Relaxed structures: V(110) on V2C(110) (ζ-Fe2N structure)

The metal film is strained to fit the substrate, and the learned potential PET-MAD placed it. DFT then relaxed the substrate's upper half and the film's two nearest planes, with the rest of the film rigid.

The interface (12 C and 48 V atoms), relaxed in r2SCAN+rVV10:
60
Lattice="0 4.994 0 -7.2856 0 0 0 0 28.7908" pbc="T T F"
V -6.988 0.359 5.5
V -3.346 2.138 5.5
C -6.268 3.677 5.989
C -2.626 3.813 5.989
V -0.82 2.959 6.362
V -4.463 4.532 6.363
V -1.968 0.386 7.074
C -3.784 1.248 7.144
C -0.141 1.249 7.144
V -5.611 2.11 7.074
V -3.015 2.918 7.968
V -6.658 4.572 7.967
V -4.155 0.382 8.883
V -0.512 2.115 8.883
V -5.213 2.876 9.702
V -1.571 4.615 9.702
C -7.048 3.745 9.756
C -3.406 3.745 9.756
V -6.375 0.379 10.699
C -0.904 1.24 10.654
C -4.549 1.263 10.654
V -2.729 2.122 10.711
V -0.138 2.87 11.523
V -3.79 4.628 11.511
V -1.368 0.406 12.435
V -5.033 2.113 12.434
V -2.415 2.904 13.277
C -0.611 3.728 13.272
C -4.261 3.764 13.252
V -6.077 4.62 13.303
V -3.57 0.403 14.164
C -5.405 1.256 14.232
C -1.782 1.293 14.245
V -7.249 2.113 14.302
V -4.632 2.928 15.01
V -0.954 4.651 15.014
V -5.373 0.479 16.134
V -2.303 1.974 16.173
V -6.99 3.29 16.604
V -2.708 4.487 16.657
V -0.228 0.872 17.111
V -4.659 2.838 17.253
V -3.872 0.349 18.722
V -1.228 3.58 18.788
V -6.182 4.429 18.9
V -1.482 1.064 19.02
V -6.191 1.93 19.013
V -3.608 2.875 19.092
V -0.126 0.282 21.08
V -4.983 1.114 21.08
V -2.554 1.946 21.08
V -0.126 2.779 21.08
V -4.983 3.611 21.08
V -2.554 4.444 21.08
V -3.769 0.282 23.184
V -1.34 1.114 23.184
V -6.197 1.947 23.184
V -3.769 2.779 23.184
V -1.34 3.611 23.184
V -6.197 4.444 23.184

The substrate's slab alone (12 C and 24 V atoms), relaxed in r2SCAN+rVV10:
36
Lattice="0 4.994 0 -7.2856 0 0 0 0 28.7908" pbc="T T F"
V -6.988 0.359 5.5
V -3.346 2.138 5.5
C -6.268 3.677 5.989
C -2.626 3.813 5.989
V -0.82 2.959 6.362
V -4.463 4.532 6.363
V -1.968 0.386 7.074
C -3.784 1.248 7.144
C -0.141 1.249 7.144
V -5.611 2.11 7.074
V -3.015 2.918 7.968
V -6.658 4.572 7.967
V -4.155 0.382 8.883
V -0.512 2.115 8.883
V -5.213 2.876 9.702
V -1.571 4.615 9.702
C -7.048 3.745 9.756
C -3.406 3.745 9.756
C -0.908 1.237 10.649
C -4.551 1.26 10.649
V -6.373 0.376 10.709
V -2.731 2.121 10.709
V -0.151 2.873 11.518
V -3.794 4.617 11.519
V -1.292 0.417 12.439
V -4.934 2.079 12.439
V -2.34 2.884 13.331
C -4.166 3.749 13.258
C -0.523 3.741 13.258
V -5.983 4.606 13.331
V -3.48 0.464 14.038
V -7.123 2.032 14.037
C -5.318 1.18 14.415
C -1.675 1.316 14.415
V -4.598 2.855 14.903
V -0.954 4.636 14.902

The strained film alone (24 V atoms), relaxed in r2SCAN+rVV10:
24
Lattice="0 4.994 0 -7.2856 0 0 0 0 28.7908" pbc="T T F"
V -3.168 0.218 16.962
V -0.739 1.051 16.962
V -5.596 1.883 16.962
V -3.168 2.715 16.962
V -0.739 3.548 16.962
V -5.596 4.38 16.962
V -6.812 0.218 19.008
V -4.383 1.05 19.008
V -1.955 1.883 19.008
V -6.812 2.715 19.008
V -4.383 3.547 19.008
V -1.955 4.38 19.008
V -3.17 0.218 21.124
V -0.741 1.05 21.124
V -5.598 1.882 21.124
V -3.17 2.715 21.124
V -0.741 3.547 21.124
V -5.598 4.38 21.124
V -6.813 0.218 23.228
V -4.384 1.05 23.228
V -1.956 1.883 23.228
V -6.813 2.715 23.228
V -4.384 3.547 23.228
V -1.956 4.38 23.228
